Relaxed crystal structures

U2Pt2Sn (P4/mbm), relaxed in r2SCAN:
{"group": "P4/mbm", "cell": {"a": 7.814, "c": 3.708}, "sites": [["U", "4h", 0.175, 0.675, 0.5], ["Pt", "4g", 0.3723, 0.8723, 0], ["Sn", "2a", 0, 0, 0]]}

U2Pt2Sn (P4/mbm), no spin, relaxed in r2SCAN:
{"group": "P4/mbm", "cell": {"a": 7.383, "c": 3.915}, "sites": [["U", "4h", 0.1644, 0.6644, 0.5], ["Pt", "4g", 0.3633, 0.8633, 0], ["Sn", "2a", 0, 0, 0]]}

U2Ru2Sn (P4/mbm), relaxed in PBEsol:
{"group": "P4/mbm", "cell": {"a": 7.462, "c": 3.441}, "sites": [["U", "4h", 0.1659, 0.6659, 0.5], ["Ru", "4g", 0.363, 0.863, 0], ["Sn", "2a", 0, 0, 0]]}

Th2Pd2Sn (P4/mbm), relaxed in r2SCAN:
{"group": "P4/mbm", "cell": {"a": 7.84, "c": 3.9}, "sites": [["Th", "4h", 0.1766, 0.6766, 0.5], ["Pd", "4g", 0.373, 0.873, 0], ["Sn", "2a", 0, 0, 0]]}

Y2Au2Sn (P4/mbm), relaxed in r2SCAN:
{"group": "P4/mbm", "cell": {"a": 7.86, "c": 3.794}, "sites": [["Y", "4h", 0.1703, 0.6703, 0.5], ["Au", "4g", 0.3727, 0.8727, 0], ["Sn", "2a", 0, 0, 0]]}

Th2Au2Sn (Cmmm), relaxed in r2SCAN:
{"group": "Cmmm", "cell": {"a": 4.746, "b": 14.806, "c": 3.55}, "sites": [["Th", "4j", 0, 0.3759, 0.5], ["Au", "4i", 0, 0.1974, 0], ["Sn", "2a", 0, 0, 0]]}

Pa2Ru2Sn (P4/mbm), relaxed in r2SCAN:
{"group": "P4/mbm", "cell": {"a": 7.578, "c": 3.591}, "sites": [["Pa", "4h", 0.1692, 0.6692, 0.5], ["Ru", "4g", 0.3627, 0.8627, 0], ["Sn", "2a", 0, 0, 0]]}

Pa2Ir2Sn (P4/mbm), relaxed in r2SCAN:
{"group": "P4/mbm", "cell": {"a": 7.697, "c": 3.605}, "sites": [["Pa", "4h", 0.1717, 0.6717, 0.5], ["Ir", "4g", 0.3675, 0.8675, 0], ["Sn", "2a", 0, 0, 0]]}

Pa2Os2Sn (P4/mbm), relaxed in r2SCAN:
{"group": "P4/mbm", "cell": {"a": 7.65, "c": 3.589}, "sites": [["Pa", "4h", 0.1675, 0.6675, 0.5], ["Os", "4g", 0.364, 0.864, 0], ["Sn", "2a", 0, 0, 0]]}

Pa2Rh2Sn (P4/mbm), relaxed in r2SCAN:
{"group": "P4/mbm", "cell": {"a": 7.646, "c": 3.598}, "sites": [["Pa", "4h", 0.1736, 0.6736, 0.5], ["Rh", "4g", 0.3674, 0.8674, 0], ["Sn", "2a", 0, 0, 0]]}

Th2Pd2Sn (Immm), relaxed in r2SCAN:
{"group": "Immm", "cell": {"a": 4.437, "b": 6.173, "c": 8.678}, "sites": [["Th", "4j", 0.5, 0, 0.296], ["Pd", "4h", 0, 0.2191, 0.5], ["Sn", "2a", 0, 0, 0]]}

Pa2Pt2Sn (Cmmm), relaxed in r2SCAN:
{"group": "Cmmm", "cell": {"a": 4.594, "b": 14.524, "c": 3.278}, "sites": [["Pa", "4j", 0, 0.3705, 0.5], ["Pt", "4i", 0, 0.1948, 0], ["Sn", "2a", 0, 0, 0]]}

Pt2Al2Sn (P63/mmc), relaxed in r2SCAN:
{"group": "P6_3/mmc", "cell": {"a": 4.053, "c": 12.928}, "sites": [["Pt", "4f", "1/3", "2/3", 0.1345], ["Sn", "2b", 0, 0, 0.25], ["Al", "4f", "1/3", "2/3", 0.5605]]}

Th2Pd2Sn (Cmmm), relaxed in r2SCAN:
{"group": "Cmmm", "cell": {"a": 4.412, "b": 14.697, "c": 3.736}, "sites": [["Th", "4j", 0, 0.3671, 0.5], ["Pd", "4i", 0, 0.1916, 0], ["Sn", "2a", 0, 0, 0]]}

Th2Pt2Sn (Cmmm), relaxed in r2SCAN:
{"group": "Cmmm", "cell": {"a": 4.411, "b": 14.786, "c": 3.752}, "sites": [["Th", "4j", 0, 0.3647, 0.5], ["Pt", "4i", 0, 0.1898, 0], ["Sn", "2a", 0, 0, 0]]}

Pa2Ru2Sn (Cmmm), relaxed in r2SCAN:
{"group": "Cmmm", "cell": {"a": 3.817, "b": 15.377, "c": 3.702}, "sites": [["Pa", "4j", 0, 0.3565, 0.5], ["Ru", "4i", 0, 0.1774, 0], ["Sn", "2a", 0, 0, 0]]}

Pa2Ru2Sn (I41/amd), relaxed in r2SCAN:
{"group": "I4_1/amd", "origin": 1, "cell": {"a": 3.756, "c": 30.801}, "sites": [["Pa", "8e", 0, 0, 0.4283], ["Ru", "8e", 0, 0, 0.0886], ["Sn", "4a", 0, 0, 0]]}

Pa2Ru2Sn (I4/mmm), relaxed in r2SCAN:
{"group": "I4/mmm", "cell": {"a": 3.743, "c": 15.85}, "sites": [["Pa", "4e", 0, 0, 0.3639], ["Ru", "4e", 0, 0, 0.1722], ["Sn", "2a", 0, 0, 0]]}

Th2Pd2Sn (C2/c), relaxed in r2SCAN:
{"group": "C2/c", "cell": {"a": 10.285, "b": 5.693, "c": 8.325, "beta": 104.6}, "sites": [["Th", "8f", 0.3505, 0.1587, 0.3498], ["Pd", "8f", 0.1334, 0.1346, -0.006], ["Sn", "4e", 0, 0.1855, 0.25]]}
